Relaxed structures from a DFT study of N2H4 adsorbed on Rh(111)

They can include metastable forms and reference structures, such as a clean host or a free molecule. Learned potentials proposed many of the starting structures, and made any amorphous part.

A slab (H4N2Rh64), relaxed in rev-vdW-DF2 with the first 32 atoms held:
70
Lattice="10.7803 0 0 -5.3901 9.336 0 0 0 22.5" pbc="T T F"
Rh 0 1.556 6
Rh 2.695 1.556 6
Rh 5.39 1.556 6
Rh 8.085 1.556 6
Rh -1.347 3.89 6
Rh 1.347 3.89 6
Rh 4.043 3.89 6
Rh 6.738 3.89 6
Rh -2.695 6.224 6
Rh 0 6.224 6
Rh 2.695 6.224 6
Rh 5.39 6.224 6
Rh -4.043 8.558 6
Rh -1.348 8.558 6
Rh 1.348 8.558 6
Rh 4.043 8.558 6
Rh 1.347 0.778 8.2
Rh 4.043 0.778 8.2
Rh 6.738 0.778 8.2
Rh 9.433 0.778 8.2
Rh 0 3.112 8.2
Rh 2.695 3.112 8.2
Rh 5.39 3.112 8.2
Rh 8.085 3.112 8.2
Rh -1.347 5.446 8.2
Rh 1.347 5.446 8.2
Rh 4.043 5.446 8.2
Rh 6.738 5.446 8.2
Rh -2.695 7.78 8.2
Rh 0 7.78 8.2
Rh 2.695 7.78 8.2
Rh 5.39 7.78 8.2
Rh 2.688 0.002 10.364
Rh 5.39 0.006 10.364
Rh 8.083 0.005 10.37
Rh 10.775 0 10.367
Rh 1.34 2.336 10.366
Rh 4.04 2.336 10.36
Rh 9.424 2.34 10.368
Rh 6.732 2.356 10.395
Rh -0.009 4.672 10.366
Rh 2.689 4.673 10.358
Rh 5.378 4.668 10.364
Rh 8.069 4.668 10.377
Rh -1.353 7.006 10.355
Rh 1.349 7.008 10.364
Rh 4.053 6.995 10.396
Rh 6.726 6.998 10.379
Rh -0.008 1.56 12.536
Rh 2.686 1.556 12.534
Rh 5.377 1.554 12.531
Rh 8.082 1.556 12.537
Rh -1.339 3.895 12.535
Rh 1.334 3.896 12.531
Rh 3.991 3.874 12.509
Rh -2.659 6.25 12.51
Rh -0.003 6.234 12.531
Rh 2.671 6.229 12.534
Rh -4.044 8.575 12.532
Rh -1.35 8.567 12.532
Rh 1.34 8.565 12.535
Rh 4.032 8.572 12.537
Rh 6.728 3.9 12.613
Rh 5.382 6.225 12.609
N 6.371 4.404 14.656
N 5.744 5.74 14.653
H 5.692 3.724 15.022
H 6.422 6.423 15.016
H 7.219 4.411 15.238
H 4.897 5.736 15.237

A slab (H4N2Rh64), relaxed in rev-vdW-DF2 with the first 32 atoms held:
70
Lattice="10.7803 0 0 -5.3901 9.336 0 0 0 22.5" pbc="T T F"
Rh 0 1.556 6
Rh 2.695 1.556 6
Rh 5.39 1.556 6
Rh 8.085 1.556 6
Rh -1.347 3.89 6
Rh 1.347 3.89 6
Rh 4.043 3.89 6
Rh 6.738 3.89 6
Rh -2.695 6.224 6
Rh 0 6.224 6
Rh 2.695 6.224 6
Rh 5.39 6.224 6
Rh -4.043 8.558 6
Rh -1.348 8.558 6
Rh 1.348 8.558 6
Rh 4.043 8.558 6
Rh 1.347 0.778 8.2
Rh 4.043 0.778 8.2
Rh 6.738 0.778 8.2
Rh 9.433 0.778 8.2
Rh 0 3.112 8.2
Rh 2.695 3.112 8.2
Rh 5.39 3.112 8.2
Rh 8.085 3.112 8.2
Rh -1.347 5.446 8.2
Rh 1.347 5.446 8.2
Rh 4.043 5.446 8.2
Rh 6.738 5.446 8.2
Rh -2.695 7.78 8.2
Rh 0 7.78 8.2
Rh 2.695 7.78 8.2
Rh 5.39 7.78 8.2
Rh 2.693 0.005 10.363
Rh 5.384 0.015 10.383
Rh 8.077 0.006 10.364
Rh 10.775 0.003 10.366
Rh 1.345 2.337 10.364
Rh 4.043 2.333 10.384
Rh 6.723 2.331 10.386
Rh 9.425 2.338 10.363
Rh -0.005 4.67 10.367
Rh 2.691 4.667 10.365
Rh 5.385 4.667 10.365
Rh 8.079 4.669 10.363
Rh -1.35 7.007 10.364
Rh 1.34 7.008 10.366
Rh 4.037 7.005 10.366
Rh 6.732 7.005 10.367
Rh -0.009 1.562 12.532
Rh 2.669 1.557 12.528
Rh 8.096 1.56 12.528
Rh -1.355 3.895 12.533
Rh 1.338 3.895 12.534
Rh 4.03 3.907 12.53
Rh 6.735 3.907 12.526
Rh -2.702 6.228 12.534
Rh -0.008 6.227 12.534
Rh 2.687 6.225 12.532
Rh 5.382 6.229 12.533
Rh 1.347 8.549 12.527
Rh -4.053 8.561 12.533
Rh -1.368 8.55 12.525
Rh 4.036 8.561 12.533
Rh 5.385 1.556 12.646
N 5.381 1.545 14.762
H 7.013 0.465 15.145
H 4.402 1.558 15.073
H 5.8 2.428 15.08
H 0.236 8.938 15.138
N 6.041 0.479 15.492

A slab (H4N2Rh64), relaxed in rev-vdW-DF2 with the first 32 atoms held:
70
Lattice="10.7803 0 0 -5.3901 9.336 0 0 0 22.5" pbc="T T F"
Rh 0 1.556 6
Rh 2.695 1.556 6
Rh 5.39 1.556 6
Rh 8.085 1.556 6
Rh -1.347 3.89 6
Rh 1.347 3.89 6
Rh 4.043 3.89 6
Rh 6.738 3.89 6
Rh -2.695 6.224 6
Rh 0 6.224 6
Rh 2.695 6.224 6
Rh 5.39 6.224 6
Rh -4.043 8.558 6
Rh -1.348 8.558 6
Rh 1.348 8.558 6
Rh 4.043 8.558 6
Rh 1.347 0.778 8.2
Rh 4.043 0.778 8.2
Rh 6.738 0.778 8.2
Rh 9.433 0.778 8.2
Rh 0 3.112 8.2
Rh 2.695 3.112 8.2
Rh 5.39 3.112 8.2
Rh 8.085 3.112 8.2
Rh -1.347 5.446 8.2
Rh 1.347 5.446 8.2
Rh 4.043 5.446 8.2
Rh 6.738 5.446 8.2
Rh -2.695 7.78 8.2
Rh 0 7.78 8.2
Rh 2.695 7.78 8.2
Rh 5.39 7.78 8.2
Rh 2.691 0.001 10.365
Rh 5.385 0 10.365
Rh 8.079 0.001 10.363
Rh 10.774 0.003 10.367
Rh -1.351 2.339 10.364
Rh 1.339 2.34 10.365
Rh 4.036 2.338 10.367
Rh 6.732 2.338 10.366
Rh -2.697 4.672 10.363
Rh -0.006 4.681 10.384
Rh 2.685 4.674 10.364
Rh 5.384 4.672 10.367
Rh -4.045 7.006 10.364
Rh -1.345 6.999 10.383
Rh 1.333 7 10.386
Rh 4.034 7.006 10.364
Rh -0.008 1.56 12.534
Rh 2.684 1.563 12.532
Rh 5.382 1.562 12.533
Rh 8.077 1.56 12.534
Rh -1.366 3.885 12.526
Rh 1.347 3.885 12.53
Rh 4.035 3.894 12.534
Rh 6.728 3.893 12.532
Rh -2.725 6.224 12.527
Rh 2.704 6.227 12.528
Rh 5.381 6.23 12.532
Rh -4.053 8.564 12.534
Rh -1.363 8.577 12.527
Rh 1.347 8.576 12.526
Rh 4.035 8.563 12.533
Rh -0.009 6.231 12.646
N -0.026 6.254 14.762
H -0.416 5.358 15.08
H 0.951 6.276 15.079
H -1.695 7.281 15.13
H -0.337 8.187 15.139
N -0.727 7.297 15.487
